Relaxed structures from a DFT study of interstitial H near the interface of amorphous HfO2 on amorphous SiO2

They can include metastable forms and reference structures, such as a clean host or a free molecule. Learned potentials proposed many of the starting structures, and made any amorphous part.

A periodic cell (HHf40O150Si35, charge -1), relaxed in r2SCAN:
226
Lattice="11 0 0 0 11 0 0 0 24.3671" pbc="T T T"
O 7.059 3.606 0.121
Hf 8.054 7.301 0.111
Si 8.041 2.303 0.259
O 0.721 8.718 0.313
Hf 3.161 10.765 0.343
O 1.191 3.26 0.517
H 8.699 10.71 0.524
Hf 4.324 7.62 0.927
Hf 10.595 10.262 1.038
O 7.101 1.208 1.09
O 9.376 2.71 1.12
Hf 10.628 4.648 1.117
O 1.44 0.34 1.271
O 8.728 5.707 1.347
O 6.251 7.977 1.275
O 9.015 8.639 1.402
Hf 7.2 9.985 1.42
O 3.915 0.875 1.912
O 3.293 9.254 1.936
Hf 2.271 2.239 2.116
O 0.622 5.97 2.216
O 4.399 3.324 2.459
O 3.472 6.716 2.491
O 9.674 0.113 2.601
Hf 5.758 1.9 2.749
O 0.3 9.066 2.792
O 5.73 10.74 2.929
O 7.46 3.017 2.996
O 2.1 4.033 3.106
Hf 7.919 4.998 3.128
Hf 9.342 1.94 3.196
O 0.437 2.126 3.175
O 9.857 4.219 3.219
Hf 1.693 7.687 3.206
O 7.617 9.308 3.308
Hf 9.447 8.482 3.444
O 6 5.514 3.55
Hf 3.914 4.984 3.588
Hf 3.658 10.492 3.55
O 2.581 1.124 3.996
Hf 0.476 5.035 4.228
O 8.366 6.754 4.212
O 8.063 0.721 4.437
O 10.935 7.151 4.391
O 2.717 8.817 4.529
O 5.433 1.651 4.699
O 2.206 6.084 4.679
Hf 6.612 10.222 4.83
Hf 1.091 1.889 5.135
O 9.968 2.266 5.247
O 3.968 3.92 5.344
O 4.617 10.236 5.274
O 7.657 4.47 5.385
O 6.134 8.264 5.376
O 9.342 9.138 5.38
Hf 6.557 6.307 5.479
O 1.339 3.837 5.645
O 4.524 6.338 5.582
O 0.275 0.121 5.779
O 10.228 5.264 5.967
Hf 9.153 0.34 6.107
Hf 4.126 8.387 6.129
Hf 9.837 7.253 6.174
Hf 4.472 2.214 6.362
Hf 9.048 3.64 6.529
Hf 2.793 5.184 6.551
O 2.474 1.635 6.691
O 7.264 10.656 6.722
O 8.022 6.755 6.988
O 8.362 1.852 7.201
O 0.435 7.985 7.156
Hf 0.756 10.017 7.349
O 2.724 9.708 7.406
O 3.182 7.018 7.47
O 4.885 0.576 7.577
O 5.926 2.899 7.628
O 9.74 10.346 7.836
O 5.075 8.756 7.903
O 0.049 3.054 7.957
O 3.424 3.704 7.954
O 1.268 5.49 8
O 5.774 5.763 8.178
Hf 6.768 0.98 8.252
O 8.817 4.269 8.44
Hf 1.839 2.239 8.536
O 0.856 0.473 8.761
Hf 1.692 7.383 8.799
Hf 7.763 6.029 8.892
Hf 4.012 10.331 8.956
Hf 5.099 4.021 9.247
Hf 10.818 4.628 9.194
O 9.767 6.494 9.249
Hf 4.903 7.364 9.335
O 3.327 1.262 9.53
O 0.422 8.931 9.565
O 6.102 10.437 9.612
O 8.422 1.13 9.696
O 3.183 8.479 9.693
O 6.954 7.603 9.798
Hf 10.058 10.832 9.789
O 3.744 5.807 9.94
O 5.953 2.203 10.088
O 6.898 4.623 10.196
O 1.374 3.533 10.28
O 1.041 6.249 10.482
Hf 7.956 2.918 10.614
O 9.063 9.266 10.69
O 9.831 3.7 10.875
Hf 10.396 7.66 10.877
O 3.979 3.644 11.027
Hf 7.05 9.343 10.997
O 10.798 0.9 11.229
O 5.135 8.308 11.305
O 3.9 10.575 11.27
Hf 4.192 1.668 11.389
Hf 2.574 5.065 11.436
Hf 0.259 2.636 11.898
O 8.986 6.625 11.926
Si 4.181 9.289 12.198
O 7.327 10.88 12.189
O 2.355 1.879 12.336
O 7.819 2.441 12.48
O 0.358 7.885 12.568
O 5.398 1.551 12.93
O 1.033 4.359 12.982
O 3.48 5.92 12.977
O 7.262 8.196 13
O 2.919 8.691 13.008
Si 6.962 1.179 13.061
Si 8.404 7.054 13.342
O 5.204 9.723 13.418
Si 1.835 1.431 13.836
O 0.318 1.944 13.797
O 1.95 10.858 14.013
Si 0.063 7.61 14.119
O 9.646 4.142 14.247
O 7.718 5.862 14.191
Si 6.156 8.655 14.156
Si 4.311 6.029 14.342
O 9.461 7.812 14.32
Si 0.24 4.562 14.427
O 5.356 7.289 14.425
Si 2.309 9.351 14.369
O 7.366 0.916 14.605
O 5.051 4.594 14.568
O 0.408 6.145 14.666
O 2.789 2.166 14.895
O 0.986 8.639 14.945
Si 8.402 4.726 15.131
O 7.025 9.37 15.322
O 3.418 9.313 15.547
O 7.205 3.78 15.717
O 3.43 6.264 15.701
O 0.696 3.893 15.829
Si 7.638 10.845 15.754
Si 5.588 3.892 15.933
O 9.202 10.937 16.193
O 4.935 2.44 16.271
Si 3.381 1.995 16.383
O 9.139 5.36 16.42
O 3.078 0.508 16.91
O 0.296 1.44 16.857
Si 3.366 9.937 17.035
O 6.859 0.256 17.103
Si 0.881 2.955 17.125
O 5.052 4.819 17.174
Si 4.152 6.18 17.156
Si 9.985 0.655 17.425
O 2.487 2.922 17.375
O 5.223 7.364 17.43
O 4.763 9.855 17.764
O 2.355 9.054 17.929
Si 8.868 5.675 17.97
O 7.496 6.451 18.101
Si 6.188 10.34 18.229
O 9.146 1.797 18.251
O 3.025 6.424 18.291
O 0.144 3.473 18.482
O 10.068 6.592 18.504
Si 6.388 7.481 18.549
O 7.017 8.976 18.527
O 10.299 10.511 18.526
O 8.693 4.321 18.823
Si 2.548 7.831 18.984
Si 9.681 3.084 19.096
O 6.014 0.199 19.56
O 1.15 7.566 19.665
Si 10.615 7.221 19.876
O 5.871 7.081 20.032
O 3.586 8.299 20.143
Si 9.916 10.203 20.075
O 9.865 8.603 20.27
O 8.467 10.774 20.502
O 9.675 2.823 20.709
Si 7.037 0.476 20.759
O 7.204 2.067 20.853
Si 4.678 7.508 21.046
O 0.059 10.929 20.969
O 10.437 6.138 21.069
Si 8.371 2.806 21.689
O 3.95 6.217 21.679
O 7.84 4.28 22.064
O 6.325 10.95 22.098
O 5.298 8.504 22.166
Si 0.568 0.359 22.44
O 1.131 1.891 22.453
O 1.087 7.478 22.466
Si 10.707 6.562 22.62
O 5.22 4.173 22.711
O 2.628 4.118 22.792
O 1.825 10.279 22.811
Si 3.913 5.126 22.893
Si 6.034 9.669 23.013
O 8.54 1.99 23.095
O 9.472 7.425 23.147
Si 6.707 4.561 23.205
Si 1.63 8.67 23.39
Si 2.004 2.796 23.501
O 10.509 0.088 23.575
O 10.855 5.32 23.646
O 6.765 6.105 23.573
O 7.393 9.149 23.7
O 3.173 8.594 23.864
O 3.108 1.79 24.133
O 3.973 5.941 24.281
O 5.204 10.18 24.336

A periodic cell (HHf40O150Si35, charge -1), relaxed in r2SCAN:
226
Lattice="11 0 0 0 11 0 0 0 24.3671" pbc="T T T"
O 7.052 3.846 0.049
Hf 3.372 10.797 0.124
Si 7.951 2.489 0.192
Hf 8.033 7.451 0.196
O 1.966 3.379 0.455
O 0.882 8.702 0.655
O 6.931 1.391 0.891
Hf 4.327 7.589 0.869
O 1.61 0.291 1.11
O 9.241 2.925 1.089
Hf 0.079 4.24 1.142
O 6.206 8.097 1.165
O 9.054 8.919 1.311
H 0.309 2.405 1.423
Hf 7.226 10.192 1.412
Hf 10.765 10.406 1.421
O 3.919 0.985 1.774
O 3.498 9.297 1.826
O 8.947 0.295 1.877
O 8.529 6.398 1.935
Hf 2.048 2.005 2.108
O 0.735 5.784 2.258
O 3.438 6.701 2.439
O 4.236 3.48 2.59
Hf 5.616 2.023 2.684
O 5.799 10.833 2.88
O 7.346 3.056 3.005
O 0.088 9.06 2.98
O 0.099 1.082 3.116
Hf 9.223 1.913 3.099
Hf 1.558 7.595 3.147
O 9.806 4.139 3.201
Hf 9.22 8.123 3.242
O 7.515 9.148 3.21
Hf 7.911 5.01 3.324
O 1.362 3.398 3.377
Hf 3.722 10.452 3.437
Hf 4.038 5.149 3.69
O 5.994 5.566 3.708
O 2.543 0.99 3.942
O 8.145 0.606 4.325
Hf 0.355 4.961 4.346
O 10.851 7.039 4.331
O 2.726 8.74 4.39
O 8.293 6.676 4.535
O 5.339 1.689 4.627
O 2.163 5.96 4.587
Hf 6.66 10.074 4.79
Hf 1.076 1.893 5.022
O 9.977 2.312 5.173
O 9.197 9.081 5.243
O 4.665 10.158 5.167
O 3.878 3.894 5.337
O 6.113 8.167 5.439
O 7.619 4.408 5.506
O 4.444 6.302 5.593
O 0.264 0.122 5.769
O 1.268 3.832 5.811
Hf 6.519 6.228 5.781
Hf 9.175 0.274 6.029
O 10.156 5.273 6.049
Hf 9.745 7.315 6.137
Hf 4.074 8.369 6.082
Hf 4.433 2.192 6.312
O 2.414 1.615 6.623
Hf 9.08 3.582 6.596
Hf 2.726 5.138 6.566
O 7.253 10.623 6.652
O 8.366 1.78 7.133
O 8.04 6.817 7.137
O 0.41 7.986 7.109
O 2.731 9.702 7.337
Hf 0.763 10.014 7.307
O 3.108 7.013 7.432
O 4.861 0.535 7.514
O 5.902 2.859 7.584
O 9.727 10.279 7.775
O 3.398 3.674 7.944
O 5.045 8.716 7.869
O 10.973 3.023 8.008
O 1.237 5.466 8.052
O 5.818 5.751 8.055
Hf 6.75 0.942 8.184
Hf 1.809 2.223 8.484
O 8.763 4.2 8.522
O 0.833 0.454 8.726
Hf 1.644 7.373 8.773
Hf 3.997 10.313 8.913
Hf 7.783 6.016 8.978
Hf 5.087 3.984 9.214
Hf 10.802 4.599 9.247
O 9.763 6.443 9.338
Hf 4.877 7.352 9.319
O 3.3 1.243 9.489
O 0.4 8.919 9.549
O 8.4 1.11 9.634
O 6.079 10.415 9.568
O 3.161 8.461 9.656
Hf 10.031 10.806 9.735
O 6.908 7.572 9.827
O 3.78 5.763 9.906
O 5.937 2.18 10.04
O 6.831 4.615 10.203
O 1.368 3.511 10.275
Hf 7.953 2.91 10.544
O 1.071 6.268 10.52
O 9.038 9.243 10.652
O 9.825 3.675 10.909
Hf 10.414 7.673 10.909
O 3.971 3.615 10.995
Hf 7.029 9.338 10.98
O 10.768 0.869 11.187
O 5.106 8.306 11.296
O 3.875 10.561 11.252
Hf 4.194 1.643 11.358
Hf 2.579 5.045 11.428
Hf 0.262 2.586 11.891
O 9.018 6.638 11.982
O 7.324 10.885 12.139
Si 4.172 9.292 12.2
O 2.363 1.862 12.324
O 7.822 2.439 12.415
O 0.359 7.99 12.586
O 5.409 1.547 12.899
Si 6.98 1.185 13.022
O 1.017 4.343 12.956
O 3.478 5.892 12.981
O 7.274 8.221 12.997
O 2.939 8.685 13.049
Si 8.424 7.099 13.384
O 5.213 9.749 13.398
Si 1.863 1.436 13.838
O 0.332 1.908 13.788
O 2.011 10.869 14.042
Si 0.078 7.664 14.13
Si 6.159 8.681 14.146
O 9.637 4.183 14.277
O 7.74 5.935 14.27
Si 4.314 6.051 14.344
O 9.48 7.877 14.35
Si 0.238 4.589 14.4
O 5.347 7.32 14.388
Si 2.345 9.359 14.411
O 7.45 0.917 14.55
O 5.083 4.638 14.597
O 0.422 6.174 14.612
O 2.813 2.206 14.877
O 1.014 8.658 14.983
Si 8.433 4.795 15.199
O 7.03 9.393 15.31
O 3.441 9.323 15.602
O 3.45 6.31 15.713
Si 7.635 10.874 15.745
O 0.715 3.911 15.788
O 7.232 3.856 15.792
Si 5.61 3.96 15.979
O 4.943 2.51 16.291
O 9.165 10.928 16.307
Si 3.394 2.048 16.374
O 9.213 5.429 16.467
O 3.099 0.556 16.891
O 0.28 1.468 16.86
O 6.744 0.335 17.004
Si 0.877 2.986 17.097
Si 3.353 9.987 17.075
O 5.064 4.891 17.211
Si 4.192 6.272 17.163
O 2.48 2.958 17.359
O 5.307 7.431 17.368
Si 9.994 0.682 17.491
O 4.721 9.896 17.857
Si 8.94 5.754 18.022
O 2.308 9.141 17.973
O 7.603 6.596 18.113
Si 6.162 10.446 18.2
O 9.144 1.842 18.276
O 3.091 6.562 18.313
O 0.139 3.536 18.437
Si 6.449 7.598 18.508
O 7.042 9.11 18.474
O 10.155 6.607 18.631
O 10.387 10.601 18.638
O 8.695 4.381 18.833
Si 2.579 7.939 19.043
Si 9.694 3.146 19.088
O 6.038 0.363 19.496
O 1.23 7.612 19.806
O 5.918 7.211 19.986
Si 10.689 7.25 20.011
O 3.649 8.463 20.15
Si 9.93 10.25 20.165
O 9.922 8.642 20.36
O 8.443 10.803 20.45
Si 7.067 0.602 20.698
O 9.751 2.904 20.699
O 7.281 2.187 20.797
Si 4.743 7.642 21.022
O 10.527 6.153 21.195
O 10.93 10.995 21.196
O 3.975 6.348 21.595
Si 8.432 2.927 21.657
O 6.365 0.064 22.032
O 7.95 4.426 22.003
O 5.429 8.592 22.154
O 2.792 4.046 22.489
O 5.341 4.336 22.505
Si 0.448 0.339 22.693
O 1.035 1.876 22.726
Si 3.966 5.173 22.73
Si 10.787 6.395 22.791
O 1.117 7.38 22.757
O 1.692 10.213 22.944
Si 6.171 9.784 22.964
O 8.539 2.118 23.069
Si 6.778 4.757 23.088
Si 2.321 2.726 23.331
O 9.562 7.207 23.394
O 3.42 1.555 23.526
O 6.824 6.289 23.499
Si 1.619 8.643 23.606
O 10.96 5.058 23.705
O 7.548 9.365 23.707
O 3.238 8.628 23.81
O 10.423 10.993 23.86
O 3.966 5.922 24.159
O 5.343 10.302 24.274

A periodic cell (HHf40O150Si35, charge -1), relaxed in r2SCAN:
226
Lattice="11 0 0 0 11 0 0 0 24.3671" pbc="T T T"
O 7.057 3.683 0.068
Si 8.017 2.372 0.195
Hf 8.027 7.356 0.173
Hf 3.391 10.689 0.288
O 1.185 3.411 0.512
H 0.546 1.222 0.824
O 0.963 8.545 0.818
O 7.043 1.265 0.919
Hf 4.407 7.481 0.864
O 9.327 2.793 1.094
Hf 10.575 4.62 1.144
O 6.298 8.02 1.203
O 9 8.7 1.422
Hf 10.887 10.463 1.435
O 8.688 5.829 1.493
Hf 7.265 10.112 1.48
O 3.966 1.016 1.839
O 3.86 9.244 1.788
O 1.925 10.774 1.819
O 9.036 0.156 1.98
Hf 1.933 1.9 1.978
O 0.64 5.861 2.26
O 3.418 6.702 2.41
O 4.387 3.55 2.565
Hf 5.635 2.002 2.704
O 5.8 10.85 2.876
O 7.39 3.042 2.968
O 0.14 1.228 3.063
Hf 9.218 1.891 3.13
Hf 1.509 7.646 3.069
O 0.096 9.172 3.064
O 9.794 4.138 3.224
Hf 7.895 4.988 3.224
O 1.387 3.388 3.322
O 7.503 9.228 3.34
Hf 9.274 8.338 3.438
Hf 3.609 10.46 3.381
O 6.017 5.659 3.622
Hf 4.053 5.167 3.661
O 2.621 1.131 3.97
Hf 0.41 4.958 4.302
O 2.697 8.74 4.317
O 8.152 0.631 4.356
O 8.335 6.711 4.362
O 10.888 7.082 4.352
O 2.188 5.963 4.552
O 5.483 1.672 4.677
Hf 6.543 10.244 4.813
Hf 1.13 1.952 4.993
O 9.97 2.335 5.164
O 4.543 10.231 5.156
O 3.927 3.916 5.319
O 7.609 4.464 5.435
O 6.091 8.274 5.413
O 9.309 9.111 5.356
O 4.478 6.342 5.553
O 0.273 0.175 5.745
Hf 6.543 6.33 5.651
O 1.306 3.863 5.792
O 10.185 5.271 6.013
Hf 9.181 0.323 6.066
Hf 4.06 8.416 6.056
Hf 9.839 7.283 6.182
Hf 4.45 2.206 6.292
Hf 9.043 3.624 6.538
Hf 2.761 5.167 6.542
O 2.436 1.645 6.633
O 7.257 10.673 6.668
O 8.047 6.823 7.049
O 8.369 1.831 7.148
O 0.454 8.023 7.12
O 2.737 9.729 7.321
Hf 0.777 10.067 7.282
O 3.134 7.041 7.412
O 4.875 0.568 7.513
O 5.907 2.891 7.58
O 5.048 8.758 7.843
O 9.754 10.338 7.792
O 3.415 3.714 7.935
O 0.006 3.044 8
O 1.256 5.502 8.012
O 5.814 5.786 8.063
Hf 6.756 0.99 8.203
Hf 1.833 2.255 8.479
O 8.787 4.246 8.469
O 0.874 0.472 8.729
Hf 1.675 7.403 8.768
Hf 7.783 6.042 8.919
Hf 4.003 10.348 8.905
Hf 5.1 4.021 9.203
Hf 10.82 4.631 9.204
O 9.782 6.498 9.238
Hf 4.896 7.385 9.283
O 3.33 1.281 9.493
O 8.421 1.138 9.643
O 3.178 8.499 9.641
O 0.42 8.946 9.55
O 6.081 10.447 9.562
Hf 10.066 10.834 9.747
O 6.929 7.611 9.778
O 3.778 5.81 9.898
O 5.959 2.215 10.039
O 6.865 4.645 10.176
O 1.389 3.552 10.268
Hf 7.973 2.938 10.547
O 1.067 6.281 10.486
O 9.054 9.271 10.643
O 9.84 3.717 10.881
Hf 10.413 7.683 10.861
O 3.994 3.653 10.993
Hf 7.04 9.358 10.954
O 10.798 0.911 11.187
O 5.118 8.331 11.273
O 3.893 10.592 11.255
Hf 4.212 1.676 11.359
Hf 2.595 5.079 11.415
Hf 0.278 2.638 11.875
O 8.998 6.628 11.888
O 7.332 10.891 12.133
Si 4.183 9.309 12.186
O 2.381 1.894 12.319
O 7.846 2.45 12.414
O 0.354 7.949 12.552
O 5.433 1.564 12.901
O 7.267 8.202 12.945
Si 7.002 1.193 13.016
O 1.042 4.373 12.955
O 3.485 5.918 12.986
O 2.933 8.705 13.018
Si 8.407 7.059 13.3
O 5.219 9.74 13.4
Si 1.863 1.452 13.821
O 0.342 1.951 13.775
O 1.989 10.881 14.011
O 7.715 5.868 14.143
Si 0.062 7.646 14.098
Si 6.18 8.667 14.118
O 9.663 4.177 14.251
Si 4.327 6.049 14.347
O 9.456 7.816 14.289
Si 0.259 4.596 14.399
O 5.374 7.309 14.397
Si 2.316 9.369 14.375
O 7.487 0.908 14.538
O 5.069 4.617 14.581
O 0.436 6.18 14.626
O 2.815 2.19 14.882
O 0.972 8.679 14.934
Si 8.412 4.771 15.118
O 7.081 9.367 15.267
O 3.398 9.316 15.578
O 7.234 3.809 15.717
O 3.49 6.307 15.734
Si 7.686 10.842 15.711
O 0.724 3.934 15.801
Si 5.617 3.919 15.943
O 4.957 2.469 16.271
O 9.219 10.896 16.272
Si 3.404 2.022 16.372
O 9.123 5.474 16.387
O 0.307 1.476 16.81
O 3.103 0.537 16.908
O 6.808 0.273 16.984
Si 0.902 2.985 17.09
Si 3.362 9.963 17.057
O 5.104 4.845 17.194
Si 4.24 6.233 17.177
Si 10.039 0.673 17.447
O 2.504 2.951 17.354
O 5.369 7.371 17.419
O 4.76 9.856 17.783
Si 8.96 5.729 17.963
O 2.365 9.106 17.998
O 9.165 1.812 18.239
O 7.688 6.62 18.241
Si 6.184 10.409 18.174
O 3.137 6.517 18.329
O 0.163 3.495 18.447
O 10.266 6.502 18.496
Si 6.469 7.554 18.595
O 7.024 9.079 18.567
O 10.486 10.621 18.601
O 8.705 4.341 18.743
Si 9.697 3.118 19.056
Si 2.622 7.893 19.056
O 6.065 0.38 19.43
O 1.246 7.584 19.777
Si 10.699 7.215 19.874
O 5.907 7.112 20.05
O 9.873 8.585 20.14
Si 9.976 10.195 20.089
O 3.662 8.37 20.215
O 8.525 10.835 20.378
Si 7.103 0.545 20.637
O 9.706 2.908 20.674
O 7.253 2.127 20.834
O 10.483 6.18 21.102
Si 4.731 7.515 21.097
O 0.012 10.761 21.203
Si 8.407 2.891 21.659
O 3.947 6.213 21.665
O 6.406 10.892 21.913
O 7.846 4.358 22.032
O 5.426 8.45 22.247
O 0.847 1.792 22.641
O 5.228 4.17 22.625
Si 0.393 0.209 22.712
O 2.614 3.961 22.687
Si 10.589 6.609 22.667
O 0.948 7.551 22.712
Si 3.865 5.044 22.826
Si 6.171 9.716 22.957
O 8.608 2.066 23.058
O 9.324 7.476 23.077
Si 6.687 4.627 23.157
O 1.729 10.235 23.177
Si 1.858 2.763 23.505
O 6.704 6.153 23.607
O 10.675 5.357 23.69
Si 1.618 8.59 23.716
O 7.508 9.35 23.783
O 10.369 10.708 23.824
O 3.23 8.512 23.86
O 5.281 10.371 24.148
O 2.852 1.673 24.191
O 3.872 5.803 24.234

A periodic cell (HHf40O150Si35, charge +1), relaxed in HSE06:
226
Lattice="11 0 0 0 11 0 0 0 24.3671" pbc="T T T"
O 6.99 3.726 0.061
Si 7.916 2.414 0.227
Hf 8.059 7.369 0.159
Hf 3.33 10.805 0.214
O 0.652 8.892 0.422
O 1.207 3.26 0.528
O 6.94 1.3 0.934
Hf 4.317 7.645 0.894
O 1.599 0.332 1.143
O 9.263 2.826 1.069
Hf 10.582 4.636 1.148
O 6.237 8.027 1.208
O 9.023 8.735 1.422
O 8.729 5.851 1.518
Hf 7.227 10.082 1.489
Hf 10.83 10.432 1.48
O 8.977 0.194 1.852
O 3.957 0.902 1.868
O 3.405 9.313 1.877
Hf 2.207 2.11 2.064
O 0.658 5.856 2.282
O 4.118 3.391 2.528
O 3.449 6.724 2.467
Hf 5.617 1.971 2.706
O 0.106 1.276 2.861
O 5.815 10.798 2.93
O 7.349 3.018 2.975
O 0.214 9.132 2.97
Hf 9.216 1.885 3.101
O 9.805 4.105 3.218
Hf 7.9 4.969 3.254
Hf 1.659 7.607 3.266
O 7.531 9.136 3.299
O 1.425 3.397 3.397
Hf 9.317 8.261 3.415
Hf 3.72 10.464 3.514
Hf 4.03 5.109 3.689
O 5.988 5.512 3.652
O 2.491 0.986 3.887
O 8.195 0.569 4.325
Hf 0.38 4.968 4.325
O 8.355 6.671 4.346
O 10.927 7.1 4.393
O 2.756 8.763 4.473
O 5.303 1.685 4.623
O 2.195 5.964 4.571
Hf 6.665 10.084 4.857
Hf 1.117 1.951 5.022
O 10.006 2.308 5.149
O 4.683 10.165 5.221
O 3.882 3.893 5.315
O 9.288 9.084 5.295
O 7.669 4.433 5.441
O 6.15 8.163 5.464
O 4.476 6.292 5.574
O 0.29 0.15 5.716
Hf 6.545 6.217 5.749
O 1.283 3.873 5.804
O 10.188 5.294 6.01
Hf 9.204 0.325 6.07
Hf 9.841 7.294 6.215
Hf 4.123 8.37 6.151
Hf 4.446 2.214 6.358
O 2.425 1.648 6.617
Hf 9.113 3.606 6.591
Hf 2.756 5.149 6.592
O 7.301 10.657 6.676
O 8.381 1.827 7.131
O 8.073 6.8 7.071
O 0.468 8.029 7.122
Hf 0.815 10.067 7.281
O 3.156 7.014 7.45
O 2.769 9.71 7.358
O 4.89 0.567 7.531
O 5.925 2.893 7.583
O 9.79 10.319 7.767
O 3.433 3.684 7.927
O 5.081 8.745 7.898
O 0.003 3.063 7.989
O 1.263 5.503 8.027
O 5.859 5.779 8.04
Hf 6.768 0.987 8.227
Hf 1.824 2.252 8.515
O 8.807 4.259 8.479
O 0.868 0.483 8.707
Hf 1.68 7.407 8.795
Hf 4.034 10.335 8.947
Hf 7.806 6.048 8.96
Hf 5.122 4.01 9.239
Hf 10.829 4.636 9.242
O 9.806 6.498 9.261
Hf 4.908 7.366 9.341
O 3.326 1.27 9.492
O 8.432 1.142 9.633
O 0.434 8.945 9.557
O 6.103 10.453 9.58
O 3.195 8.477 9.662
Hf 10.074 10.831 9.743
O 6.937 7.606 9.803
O 3.824 5.772 9.919
O 5.971 2.214 10.031
O 6.875 4.639 10.18
O 1.385 3.535 10.27
O 1.087 6.272 10.495
Hf 7.973 2.923 10.577
O 9.067 9.279 10.647
O 9.841 3.707 10.887
Hf 10.419 7.691 10.894
O 3.987 3.632 10.998
Hf 7.056 9.358 10.994
O 10.809 0.918 11.16
O 3.894 10.576 11.245
O 5.127 8.333 11.28
Hf 4.176 1.662 11.386
Hf 2.606 5.068 11.455
Hf 0.27 2.628 11.907
O 8.984 6.651 11.889
O 7.348 10.899 12.149
Si 4.181 9.303 12.195
O 2.361 1.886 12.342
O 7.841 2.445 12.432
O 0.362 7.91 12.575
O 5.424 1.561 12.88
Si 6.988 1.194 13.03
O 1.041 4.36 12.975
O 3.5 5.906 13.001
O 7.274 8.212 12.97
O 2.93 8.706 13.014
Si 8.407 7.058 13.317
O 5.224 9.74 13.39
Si 1.841 1.434 13.847
O 0.325 1.943 13.79
O 1.942 10.861 13.986
Si 0.066 7.621 14.124
Si 6.175 8.675 14.134
O 7.725 5.862 14.15
O 9.664 4.177 14.286
O 9.462 7.801 14.3
Si 0.26 4.58 14.434
Si 4.34 6.049 14.368
O 5.374 7.316 14.397
Si 2.299 9.364 14.37
O 7.41 0.93 14.563
O 5.081 4.622 14.598
O 0.443 6.16 14.653
O 2.803 2.148 14.903
O 0.975 8.66 14.945
Si 8.411 4.777 15.147
O 7.055 9.393 15.282
O 3.389 9.343 15.558
O 7.234 3.818 15.741
O 3.506 6.31 15.75
Si 7.656 10.867 15.723
O 0.72 3.911 15.831
Si 5.618 3.916 15.96
O 9.207 10.949 16.204
O 4.96 2.463 16.262
Si 3.415 2.013 16.389
O 9.105 5.486 16.42
O 0.317 1.457 16.835
O 3.136 0.536 16.947
O 6.832 0.28 17.041
Si 3.369 9.96 17.045
Si 0.916 2.963 17.118
O 5.084 4.819 17.214
Si 4.251 6.219 17.193
Si 10.012 0.678 17.409
O 2.516 2.94 17.368
O 5.405 7.328 17.425
O 4.784 9.799 17.729
Si 8.97 5.725 17.999
O 2.36 9.117 17.981
O 9.171 1.808 18.243
Si 6.181 10.37 18.177
O 3.159 6.539 18.344
O 7.684 6.567 18.337
O 0.195 3.451 18.495
O 10.255 6.542 18.512
O 7.054 9.057 18.542
O 10.357 10.557 18.531
Si 6.484 7.542 18.605
O 8.763 4.336 18.788
Si 2.622 7.915 19.042
Si 9.72 3.09 19.076
O 5.991 0.268 19.486
O 1.255 7.591 19.771
Si 10.711 7.231 19.887
Si 9.902 10.207 20.038
O 5.905 7.181 20.076
O 3.648 8.439 20.199
O 9.921 8.612 20.225
O 8.446 10.773 20.442
Si 7.023 0.494 20.678
O 9.675 2.829 20.699
O 7.197 2.079 20.839
O 10.949 10.96 21.048
O 10.481 6.184 21.108
Si 4.714 7.596 21.078
Si 8.358 2.836 21.645
O 3.918 6.318 21.662
O 7.843 4.304 22.03
O 6.341 10.939 22.02
O 5.38 8.491 22.279
Si 0.542 0.416 22.45
O 1.08 1.938 22.491
O 5.214 4.285 22.616
O 1.039 7.516 22.625
Si 10.662 6.598 22.662
O 2.616 4.17 22.778
Si 3.892 5.201 22.839
O 1.713 10.33 22.871
Si 6.139 9.716 23.014
O 8.525 2.015 23.092
Si 6.693 4.665 23.123
O 9.431 7.477 23.155
H 9.632 0.774 23.495
Si 2.022 2.845 23.487
O 6.816 6.188 23.536
Si 1.549 8.741 23.499
O 10.425 0.219 23.666
O 10.766 5.357 23.706
O 7.515 9.355 23.791
O 3.124 8.684 23.872
O 3.144 1.82 24.045
O 3.959 5.986 24.242
O 5.272 10.251 24.296
